Relaxed crystal structures

CoPt2Cu (R-3m), relaxed in r2SCAN:
{"group": "R-3m", "cell": {"a": 2.708, "c": 25.597}, "sites": [["Co", "3a", 0, 0, 0], ["Pt", "6c", 0, 0, 0.2509], ["Cu", "3b", 0, 0, 0.5]]}
